Relaxed crystal structures

IrCuAl2 (Fm-3m), relaxed in r2SCAN:
{"group": "Fm-3m", "cell": {"a": 5.972}, "sites": [["Ir", "4a", 0, 0, 0], ["Cu", "4b", 0.5, 0.5, 0.5], ["Al", "8c", 0.25, 0.25, 0.25]]}

CaRhCu (Ima2), relaxed in r2SCAN:
{"group": "Ima2", "cell": {"a": 4.311, "b": 7.142, "c": 7.196}, "sites": [["Ca", "4b", 0.25, 0.6928, 0], ["Rh", "4b", 0.25, 0.0868, 0.1913], ["Cu", "4b", 0.25, 0.0879, 0.8221]]}
